Relaxed structures: Pm-3m CsCl(110) on P21/c As2S3(010)

2 cells of CsCl(110) on 1 of As2S3(010), with [001] along [100]; the film is strained by +4.1% and −0.9% in the plane and −0.9% along its normal. The learned potential PET-MAD placed the film on the substrate, for up to three pairs of terminations. DFT then relaxed up to 6 Å on each side of the interface, with the rest of the substrate held and the rest of the film rigid, and the same atoms of each slab alone.

The interface (16 As, 14 Cl, 14 Cs and 24 S atoms), relaxed in r2SCAN+rVV10:
68
Lattice="4.2578 0 0 -0.0884 11.4716 0 0 0 50.4" pbc="T T F"
S 0.107 9.723 6.613
S 0.158 4.653 6.708
As 1.598 11.314 7.289
As 1.663 3.079 7.39
S 2.47 7.175 7.613
S 0.378 1.438 8.335
As 3.77 5.612 8.65
As 3.75 8.818 8.591
S 2.23 10.385 9.238
S 2.284 4.006 9.363
S 2.025 7.484 11.421
S 2.08 1.14 11.6
As 0.55 5.888 12.15
As 0.57 2.692 12.274
S 3.926 10.07 12.418
S 1.842 4.334 13.253
As 2.655 8.428 13.397
As 2.724 0.152 13.521
S 4.164 6.875 14.071
S 4.198 1.748 14.251
S -0.028 9.724 16.225
S 0.005 4.596 16.405
As 1.446 11.32 16.955
As 1.515 3.043 17.079
S 2.328 7.137 17.223
S 0.243 1.402 18.058
As 3.599 8.779 18.202
As 3.619 5.584 18.326
S 2.09 10.332 18.876
S 2.145 3.988 19.056
S 1.777 7.577 21.164
S 1.832 1.06 21.276
As 0.324 2.663 21.813
As 0.307 5.934 21.774
S 3.686 10.07 22.377
S 1.593 4.329 22.804
As 2.373 8.373 23.217
As 2.437 0.264 23.305
S 3.941 1.88 23.845
S 3.893 6.767 23.769
Cs 0.158 4.356 26.474
Cs 0.164 10.098 26.505
Cl 2.315 1.413 26.626
Cl 2.272 7.31 26.563
Cl 2.285 4.364 29.34
Cs 0.181 1.487 29.398
Cs 0.137 7.226 29.38
Cl 2.253 10.084 29.372
Cl 2.313 1.488 32.241
Cs 0.162 4.356 32.241
Cl 2.269 7.224 32.241
Cs 0.118 10.092 32.241
Cs 0.184 1.488 35.11
Cl 2.291 4.356 35.11
Cs 0.14 7.224 35.11
Cl 2.247 10.092 35.11
Cl 2.313 1.488 37.979
Cs 0.162 4.356 37.979
Cl 2.269 7.224 37.979
Cs 0.118 10.092 37.979
Cs 0.196 1.497 40.859
Cl 2.282 4.353 40.863
Cs 0.152 7.233 40.859
Cl 2.238 10.089 40.863
Cl 2.314 1.484 43.714
Cs 0.164 4.356 43.718
Cl 2.27 7.219 43.714
Cs 0.12 10.091 43.718

The strained slab of Pm-3m CsCl(110) alone (14 Cl and 14 Cs atoms), relaxed in r2SCAN+rVV10:
28
Lattice="4.2578 0 0 -0.0884 11.4716 0 0 0 30.72" pbc="T T F"
Cl 2.307 1.478 6.749
Cs 0.167 4.356 6.736
Cs 0.12 10.091 6.737
Cl 2.263 7.223 6.751
Cs 0.186 1.482 9.607
Cl 2.293 4.349 9.59
Cs 0.148 7.216 9.612
Cl 2.245 10.084 9.604
Cl 2.314 1.489 12.507
Cs 0.163 4.357 12.507
Cl 2.269 7.225 12.507
Cs 0.118 10.093 12.507
Cs 0.185 1.489 15.376
Cl 2.291 4.357 15.376
Cs 0.14 7.225 15.376
Cl 2.247 10.093 15.376
Cl 2.314 1.489 18.245
Cs 0.163 4.357 18.245
Cl 2.269 7.225 18.245
Cs 0.118 10.093 18.245
Cs 0.197 1.498 21.125
Cl 2.283 4.354 21.129
Cs 0.152 7.234 21.125
Cl 2.239 10.09 21.129
Cl 2.315 1.485 23.98
Cs 0.165 4.356 23.985
Cl 2.27 7.22 23.98
Cs 0.121 10.092 23.985
